Relaxed structures: TaPt

In TaPt, every Pt atom was replaced by Ni, Pd or Au. Each began in the structure of TaPt, and the atoms and the lattice relaxed within its symmetry.

TaPt (P4/mmm), relaxed in r2SCAN+rVV10 (our DFT code):
{"group": "P4/mmm", "cell": {"a": 2.794, "c": 4.091}, "sites": [["Pt", "1d", 0.5, 0.5, 0.5], ["Ta", "1a", 0, 0, 0]]}

TaPt (P4/mmm), relaxed in HSE06 (our DFT code):
{"group": "P4/mmm", "cell": {"a": 2.796, "c": 4.107}, "sites": [["Pt", "1d", 0.5, 0.5, 0.5], ["Ta", "1a", 0, 0, 0]]}

TaPt (P4/mmm), relaxed in WC (SIESTA):
{"group": "P4/mmm", "cell": {"a": 2.794, "c": 4.078}, "sites": [["Pt", "1d", 0.5, 0.5, 0.5], ["Ta", "1a", 0, 0, 0]]}

TaNi (P4/mmm), relaxed in WC (SIESTA):
{"group": "P4/mmm", "cell": {"a": 2.727, "c": 3.715}, "sites": [["Ni", "1d", 0.5, 0.5, 0.5], ["Ta", "1a", 0, 0, 0]]}

TaAu (P4/mmm), relaxed in WC (SIESTA):
{"group": "P4/mmm", "cell": {"a": 2.867, "c": 4.147}, "sites": [["Au", "1d", 0.5, 0.5, 0.5], ["Ta", "1a", 0, 0, 0]]}

TaNi (P4/mmm), held on the lattice of TaPt, spin-polarized, relaxed in r2SCAN (our DFT code):
{"group": "P4/mmm", "cell": {"a": 2.803, "c": 4.103}, "sites": [["Ni", "1d", 0.5, 0.5, 0.5], ["Ta", "1a", 0, 0, 0]]}

TaNi (P4/mmm), held on the lattice of TaPt, spin-polarized, relaxed in PBEsol (VASP):
{"group": "P4/mmm", "cell": {"a": 2.79, "c": 4.078}, "sites": [["Ni", "1d", 0.5, 0.5, 0.5], ["Ta", "1a", 0, 0, 0]]}

TaNi (P4/mmm), held on the lattice of TaPt, spin-polarized, relaxed in r2SCAN+rVV10 (our DFT code):
{"group": "P4/mmm", "cell": {"a": 2.794, "c": 4.091}, "sites": [["Ni", "1d", 0.5, 0.5, 0.5], ["Ta", "1a", 0, 0, 0]]}

TaNi (P4/mmm), held on the lattice of TaPt, spin-polarized, relaxed in HSE06 (our DFT code):
{"group": "P4/mmm", "cell": {"a": 2.796, "c": 4.107}, "sites": [["Ni", "1d", 0.5, 0.5, 0.5], ["Ta", "1a", 0, 0, 0]]}

TaNi (P4/mmm), held on the lattice of TaPt, spin-polarized, relaxed in WC (SIESTA):
{"group": "P4/mmm", "cell": {"a": 2.794, "c": 4.078}, "sites": [["Ni", "1d", 0.5, 0.5, 0.5], ["Ta", "1a", 0, 0, 0]]}
